Relaxed structures: Pm-3m BaZrO3(100) on I-4 InPS4(100)

6 cells of BaZrO3(100) on 2 of InPS4(100), with [011] along [010]; the film is strained by +1.8% and −5.0% in the plane and +1.1% along its normal. The learned potential PET-MAD placed the film on the substrate, for up to three pairs of terminations. DFT then relaxed up to 6 Å on each side of the interface, with the rest of the substrate held and the rest of the film rigid, and the same atoms of each slab alone.

The strained slab of Pm-3m BaZrO3(100) alone (30 Ba, 90 O and 30 Zr atoms), relaxed in r2SCAN+rVV10:
150
Lattice="5.6373 0 0 0 18.1162 0 0 0 32" pbc="T T F"
O 2.787 0.627 6.516
O 0.016 3.718 6.515
O 2.786 6.667 6.515
O 0.016 9.752 6.514
O 2.784 12.708 6.516
O 0.016 15.792 6.515
Ba 5.622 0.734 6.581
Ba 2.809 3.788 6.578
Ba 5.622 6.773 6.58
Ba 2.81 9.827 6.577
Ba 5.623 12.815 6.581
Ba 2.809 15.864 6.579
Zr 2.806 0.703 8.574
O 1.161 1.972 8.598
O 3.984 2.431 8.566
Zr 5.63 3.722 8.573
O 1.638 4.991 8.624
O 4.453 5.452 8.593
Zr 2.806 6.742 8.575
O 1.159 8.008 8.6
O 3.982 8.472 8.566
Zr 5.63 9.76 8.572
O 1.638 11.029 8.623
O 4.454 11.491 8.59
Zr 2.806 12.78 8.575
O 1.163 14.05 8.601
O 3.985 14.508 8.568
Zr 5.63 15.799 8.574
O 1.637 17.069 8.623
O 4.452 17.529 8.592
O 2.815 0.7 10.732
O 5.62 3.704 10.732
O 2.815 6.739 10.732
O 5.62 9.743 10.731
O 2.815 12.776 10.732
O 5.62 15.782 10.732
Ba 5.629 0.692 10.775
Ba 2.811 3.709 10.774
Ba 5.629 6.729 10.775
Ba 2.81 9.747 10.774
Ba 5.629 12.767 10.774
Ba 2.81 15.786 10.774
Zr 2.809 0.691 12.853
O 1.4 2.201 12.853
O 4.219 2.201 12.853
Zr 5.628 3.71 12.853
O 1.4 5.22 12.853
O 4.219 5.22 12.853
Zr 2.809 6.73 12.853
O 1.4 8.239 12.853
O 4.219 8.239 12.853
Zr 5.628 9.749 12.853
O 1.4 11.259 12.853
O 4.219 11.259 12.853
Zr 2.809 12.768 12.853
O 1.4 14.278 12.853
O 4.219 14.278 12.853
Zr 5.628 15.788 12.853
O 1.4 17.297 12.853
O 4.219 17.297 12.853
O 2.809 0.691 14.974
Ba 5.628 0.691 14.974
Ba 2.809 3.71 14.974
O 5.628 3.71 14.974
O 2.809 6.73 14.974
Ba 5.628 6.73 14.974
Ba 2.809 9.749 14.974
O 5.628 9.749 14.974
O 2.809 12.768 14.974
Ba 5.628 12.768 14.974
Ba 2.809 15.788 14.974
O 5.628 15.788 14.974
Zr 2.809 0.691 17.095
O 1.4 2.201 17.095
O 4.219 2.201 17.095
Zr 5.628 3.71 17.095
O 1.4 5.22 17.095
O 4.219 5.22 17.095
Zr 2.809 6.73 17.095
O 1.4 8.239 17.095
O 4.219 8.239 17.095
Zr 5.628 9.749 17.095
O 1.4 11.259 17.095
O 4.219 11.259 17.095
Zr 2.809 12.768 17.095
O 1.4 14.278 17.095
O 4.219 14.278 17.095
Zr 5.628 15.788 17.095
O 1.4 17.297 17.095
O 4.219 17.297 17.095
O 2.809 0.691 19.215
Ba 5.628 0.691 19.215
Ba 2.809 3.71 19.215
O 5.628 3.71 19.215
O 2.809 6.73 19.215
Ba 5.628 6.73 19.215
Ba 2.809 9.749 19.215
O 5.628 9.749 19.215
O 2.809 12.768 19.215
Ba 5.628 12.768 19.215
Ba 2.809 15.788 19.215
O 5.628 15.788 19.215
Zr 2.808 0.689 21.313
O 1.401 2.2 21.319
O 4.221 2.197 21.321
Zr 5.627 3.709 21.313
O 1.403 5.216 21.321
O 4.22 5.219 21.319
Zr 2.808 6.728 21.313
O 1.401 8.239 21.319
O 4.221 8.236 21.321
Zr 5.627 9.747 21.313
O 1.403 11.255 21.321
O 4.22 11.258 21.319
Zr 2.808 12.767 21.313
O 1.401 14.277 21.319
O 4.221 14.274 21.321
Zr 5.627 15.786 21.313
O 1.403 17.294 21.321
O 4.22 17.297 21.319
O 2.812 0.688 23.449
O 5.63 3.708 23.449
O 2.812 6.727 23.449
O 5.63 9.746 23.449
O 2.812 12.766 23.449
O 5.63 15.785 23.449
Ba 5.628 0.692 23.512
Ba 2.809 3.711 23.512
Ba 5.628 6.731 23.512
Ba 2.809 9.75 23.512
Ba 5.628 12.769 23.512
Ba 2.809 15.789 23.512
Zr 2.809 0.69 25.454
O 1.401 2.197 25.488
O 4.222 2.196 25.491
Zr 5.628 3.709 25.454
O 1.404 5.216 25.491
O 4.22 5.217 25.488
Zr 2.809 6.728 25.454
O 1.401 8.236 25.488
O 4.222 8.235 25.491
Zr 5.628 9.748 25.454
O 1.404 11.255 25.491
O 4.22 11.255 25.488
Zr 2.809 12.767 25.454
O 1.401 14.275 25.488
O 4.222 14.274 25.491
Zr 5.628 15.787 25.454
O 1.404 17.293 25.491
O 4.22 17.294 25.488

The interface (30 Ba, 14 In, 90 O, 14 P, 56 S and 30 Zr atoms), relaxed in r2SCAN+rVV10:
234
Lattice="5.6373 0 0 0 18.1162 0 0 0 56" pbc="T T F"
S 3.793 7.943 7.403
S 3.793 17.001 7.403
S 1.341 5.667 7.558
S 1.341 14.725 7.558
P 2.586 6.724 8.56
P 2.586 15.782 8.56
In 5.181 8.206 9.405
In 5.181 17.264 9.405
S 4.073 5.721 9.716
S 4.073 14.779 9.716
S 1.815 7.907 10.115
S 1.815 16.965 10.115
S 1.068 3.353 10.218
S 1.068 12.412 10.218
S 4.233 1.204 10.477
S 4.233 10.263 10.477
P 5.627 2.244 11.559
In 2.818 4.534 11.561
P 5.627 11.303 11.559
In 2.818 13.592 11.561
S 1.331 1.145 12.633
S 1.331 10.203 12.633
S 4.546 3.345 12.914
S 4.546 12.403 12.914
S 3.909 7.874 13.035
S 3.909 16.932 13.035
S 1.47 5.713 13.293
S 1.47 14.771 13.293
In 0 0 14.384
P 2.819 6.794 14.384
In 0 9.058 14.384
P 2.819 15.852 14.384
S 4.167 5.713 15.474
S 4.167 14.771 15.474
S 1.728 7.874 15.732
S 1.728 16.932 15.732
S 1.091 3.345 15.854
S 1.091 12.403 15.854
S 4.289 1.184 16.112
S 4.289 10.242 16.112
P 0 2.264 17.202
In 2.819 4.529 17.202
P 0 11.323 17.202
In 2.819 13.587 17.202
S 1.349 1.184 18.293
S 1.349 10.242 18.293
S 4.546 3.345 18.551
S 4.546 12.403 18.551
S 3.909 7.874 18.672
S 3.909 16.932 18.672
S 1.47 5.713 18.93
S 1.47 14.771 18.93
In 0 0 20.021
P 2.819 6.794 20.021
In 0 9.058 20.021
P 2.819 15.852 20.021
S 4.167 5.713 21.112
S 4.167 14.771 21.112
S 1.731 7.889 21.369
S 1.72 16.938 21.369
S 1.042 3.412 21.534
S 1.08 12.465 21.556
S 4.262 1.21 21.704
S 4.316 10.234 21.777
P 5.603 2.253 22.854
In 2.818 4.537 22.864
P 0.015 11.321 22.89
In 2.834 13.632 22.903
S 1.329 1.153 23.895
S 1.416 10.27 23.954
S 4.517 3.323 24.224
S 3.897 7.883 24.25
S 3.686 17.109 24.189
S 4.543 12.388 24.251
S 1.587 5.717 24.731
S 1.534 14.781 24.729
In 0.478 8.232 25.092
In 0.239 17.315 25.119
P 3.139 6.698 25.806
P 2.946 15.966 25.785
S 4.451 5.676 26.784
S 4.338 15.102 26.851
S 2.027 8.041 26.98
S 1.7 17.047 27.034
O 5.427 8.725 29.374
O 5.501 17.776 29.373
O 2.677 11.764 29.537
Zr 1.216 1.204 29.649
O 2.608 2.713 29.566
O 5.426 2.693 29.618
Zr 4.019 4.217 29.63
Zr 4.076 16.282 29.615
O 5.463 5.699 29.72
O 2.626 5.752 29.672
Zr 1.193 7.236 29.654
Zr 4.063 10.247 29.659
O 5.487 11.744 29.65
Zr 1.256 13.251 29.669
O 5.471 14.749 29.674
O 2.635 14.803 29.701
O 2.676 17.818 29.736
O 2.619 8.763 29.8
O 1.167 1.181 31.649
Ba 4.028 1.198 31.596
Ba 1.202 4.218 31.588
Ba 4.01 7.213 31.607
Ba 1.248 10.248 31.621
Ba 4.074 13.274 31.597
Ba 1.262 16.279 31.587
O 4.138 16.336 31.648
O 4.011 4.173 31.651
O 1.14 7.29 31.676
O 4.113 10.253 31.663
O 1.262 13.215 31.668
Zr 1.219 1.191 33.804
O 2.761 2.568 33.788
O 5.581 2.831 33.794
Zr 4.038 4.208 33.792
O 2.509 5.608 33.766
O 5.325 5.836 33.795
Zr 1.215 7.236 33.799
O 2.761 8.622 33.779
O 5.583 8.873 33.837
Zr 4.053 10.251 33.808
O 2.511 11.63 33.796
O 5.327 11.893 33.809
Zr 1.234 13.268 33.805
O 2.764 14.667 33.764
O 5.584 14.897 33.785
Zr 4.057 16.296 33.785
O 2.507 17.675 33.766
O 5.321 17.934 33.827
O 1.227 1.194 35.9
Ba 4.045 1.194 35.9
Ba 1.227 4.214 35.9
O 4.045 4.214 35.9
O 1.227 7.233 35.9
Ba 4.045 7.233 35.9
Ba 1.227 10.252 35.9
O 4.045 10.252 35.9
O 1.227 13.272 35.9
Ba 4.045 13.272 35.9
Ba 1.227 16.291 35.9
O 4.045 16.291 35.9
Zr 1.227 1.194 38.02
O 2.636 2.704 38.02
O 5.455 2.704 38.02
Zr 4.045 4.214 38.02
O 2.636 5.723 38.02
O 5.455 5.723 38.02
Zr 1.227 7.233 38.02
O 2.636 8.743 38.02
O 5.455 8.743 38.02
Zr 4.045 10.252 38.02
O 2.636 11.762 38.02
O 5.455 11.762 38.02
Zr 1.227 13.272 38.02
O 2.636 14.782 38.02
O 5.455 14.782 38.02
Zr 4.045 16.291 38.02
O 2.636 17.801 38.02
O 5.455 17.801 38.02
O 1.227 1.194 40.141
Ba 4.045 1.194 40.141
Ba 1.227 4.214 40.141
O 4.045 4.214 40.141
O 1.227 7.233 40.141
Ba 4.045 7.233 40.141
Ba 1.227 10.252 40.141
O 4.045 10.252 40.141
O 1.227 13.272 40.141
Ba 4.045 13.272 40.141
Ba 1.227 16.291 40.141
O 4.045 16.291 40.141
Zr 1.227 1.194 42.262
O 2.636 2.704 42.262
O 5.455 2.704 42.262
Zr 4.045 4.214 42.262
O 2.636 5.723 42.262
O 5.455 5.723 42.262
Zr 1.227 7.233 42.262
O 2.636 8.743 42.262
O 5.455 8.743 42.262
Zr 4.045 10.252 42.262
O 2.636 11.762 42.262
O 5.455 11.762 42.262
Zr 1.227 13.272 42.262
O 2.636 14.782 42.262
O 5.455 14.782 42.262
Zr 4.045 16.291 42.262
O 2.636 17.801 42.262
O 5.455 17.801 42.262
O 1.228 1.194 44.369
Ba 4.047 1.196 44.351
Ba 1.228 4.215 44.351
O 4.046 4.213 44.369
O 1.228 7.233 44.369
Ba 4.047 7.234 44.351
Ba 1.228 10.254 44.351
O 4.046 10.252 44.369
O 1.228 13.271 44.369
Ba 4.047 13.273 44.351
Ba 1.228 16.293 44.351
O 4.046 16.291 44.369
Zr 1.226 1.195 46.535
O 2.631 2.704 46.514
O 5.447 2.698 46.511
Zr 4.044 4.214 46.535
O 2.628 5.718 46.511
O 5.45 5.724 46.514
Zr 1.226 7.234 46.535
O 2.631 8.743 46.514
O 5.447 8.737 46.511
Zr 4.044 10.253 46.535
O 2.628 11.757 46.511
O 5.45 11.762 46.514
Zr 1.226 13.272 46.535
O 2.631 14.782 46.514
O 5.447 14.776 46.511
Zr 4.044 16.292 46.535
O 2.628 17.795 46.511
O 5.45 17.801 46.514
Ba 4.048 1.202 48.479
Ba 1.23 4.221 48.479
Ba 4.048 7.24 48.479
Ba 1.23 10.26 48.479
Ba 4.048 13.279 48.479
Ba 1.23 16.299 48.479
O 1.223 1.186 48.597
O 4.041 4.205 48.597
O 1.223 7.224 48.597
O 4.041 10.244 48.597
O 1.223 13.263 48.597
O 4.041 16.282 48.597

The strained slab of Pm-3m BaZrO3(100) alone (30 Ba, 90 O and 30 Zr atoms), relaxed in r2SCAN+rVV10:
150
Lattice="5.6373 0 0 0 18.1162 0 0 0 32" pbc="T T F"
O 2.563 2.702 6.509
O 5.379 2.667 6.518
O 2.599 5.722 6.515
O 5.419 5.685 6.51
O 2.565 8.741 6.511
O 5.381 8.705 6.517
O 5.422 11.723 6.51
O 2.6 11.761 6.517
O 5.38 14.743 6.513
O 2.564 14.781 6.511
O 2.6 17.8 6.519
O 5.421 17.762 6.506
Zr 1.169 1.178 6.552
Zr 3.987 4.198 6.551
Zr 1.169 7.217 6.551
Zr 3.988 10.238 6.551
Zr 1.17 13.257 6.552
Zr 3.989 16.276 6.551
Ba 3.988 1.183 8.487
Ba 1.169 4.202 8.486
Ba 3.988 7.221 8.485
Ba 1.169 10.241 8.485
Ba 3.989 13.261 8.485
Ba 1.173 16.279 8.486
O 1.171 1.175 8.56
O 3.99 4.195 8.56
O 1.172 7.213 8.56
O 3.991 10.233 8.56
O 1.171 13.253 8.56
O 3.994 16.272 8.56
Zr 1.169 1.178 10.697
O 2.73 2.539 10.685
O 5.547 2.832 10.686
Zr 3.987 4.197 10.697
O 2.428 5.559 10.688
O 5.249 5.85 10.686
Zr 1.169 7.216 10.696
O 2.728 8.58 10.685
O 5.545 8.869 10.688
Zr 3.988 10.235 10.697
O 2.429 11.6 10.687
O 5.249 11.888 10.685
Zr 1.169 13.255 10.697
O 2.728 14.619 10.685
O 5.545 14.907 10.689
Zr 3.988 16.275 10.697
O 2.428 17.637 10.687
O 5.248 17.928 10.687
O 1.17 1.178 12.796
Ba 3.988 1.178 12.796
Ba 1.17 4.198 12.796
O 3.988 4.198 12.796
O 1.17 7.217 12.796
Ba 3.988 7.217 12.796
Ba 1.17 10.236 12.796
O 3.988 10.236 12.796
O 1.17 13.256 12.796
Ba 3.988 13.256 12.796
Ba 1.17 16.275 12.796
O 3.988 16.275 12.796
Zr 1.17 1.178 14.917
O 2.579 2.688 14.917
O 5.398 2.688 14.917
Zr 3.988 4.198 14.917
O 2.579 5.707 14.917
O 5.398 5.707 14.917
Zr 1.17 7.217 14.917
O 2.579 8.727 14.917
O 5.398 8.727 14.917
Zr 3.988 10.236 14.917
O 2.579 11.746 14.917
O 5.398 11.746 14.917
Zr 1.17 13.256 14.917
O 2.579 14.765 14.917
O 5.398 14.765 14.917
Zr 3.988 16.275 14.917
O 2.579 17.785 14.917
O 5.398 17.785 14.917
O 1.17 1.178 17.038
Ba 3.988 1.178 17.038
Ba 1.17 4.198 17.038
O 3.988 4.198 17.038
O 1.17 7.217 17.038
Ba 3.988 7.217 17.038
Ba 1.17 10.236 17.038
O 3.988 10.236 17.038
O 1.17 13.256 17.038
Ba 3.988 13.256 17.038
Ba 1.17 16.275 17.038
O 3.988 16.275 17.038
Zr 1.17 1.178 19.158
O 2.579 2.688 19.158
O 5.398 2.688 19.158
Zr 3.988 4.198 19.158
O 2.579 5.707 19.158
O 5.398 5.707 19.158
Zr 1.17 7.217 19.158
O 2.579 8.727 19.158
O 5.398 8.727 19.158
Zr 3.988 10.236 19.158
O 2.579 11.746 19.158
O 5.398 11.746 19.158
Zr 1.17 13.256 19.158
O 2.579 14.765 19.158
O 5.398 14.765 19.158
Zr 3.988 16.275 19.158
O 2.579 17.785 19.158
O 5.398 17.785 19.158
Ba 3.99 1.18 21.248
Ba 1.171 4.199 21.248
Ba 3.99 7.218 21.248
Ba 1.171 10.238 21.248
Ba 3.99 13.257 21.248
Ba 1.171 16.276 21.248
O 1.171 1.178 21.266
O 3.99 4.197 21.266
O 1.171 7.216 21.266
O 3.99 10.236 21.266
O 1.171 13.255 21.266
O 3.99 16.275 21.266
Zr 1.169 1.179 23.431
O 2.574 2.688 23.41
O 5.39 2.682 23.408
Zr 3.987 4.198 23.431
O 2.571 5.702 23.408
O 5.393 5.708 23.41
Zr 1.169 7.217 23.431
O 2.574 8.727 23.41
O 5.39 8.721 23.408
Zr 3.987 10.237 23.431
O 2.571 11.74 23.408
O 5.393 11.746 23.41
Zr 1.169 13.256 23.431
O 2.574 14.766 23.41
O 5.39 14.76 23.408
Zr 3.987 16.276 23.431
O 2.571 17.779 23.408
O 5.393 17.785 23.41
Ba 3.991 1.186 25.375
Ba 1.173 4.205 25.375
Ba 3.991 7.224 25.375
Ba 1.173 10.244 25.375
Ba 3.991 13.263 25.375
Ba 1.173 16.282 25.375
O 1.166 1.17 25.494
O 3.985 4.189 25.494
O 1.166 7.208 25.494
O 3.985 10.228 25.494
O 1.166 13.247 25.494
O 3.985 16.266 25.494
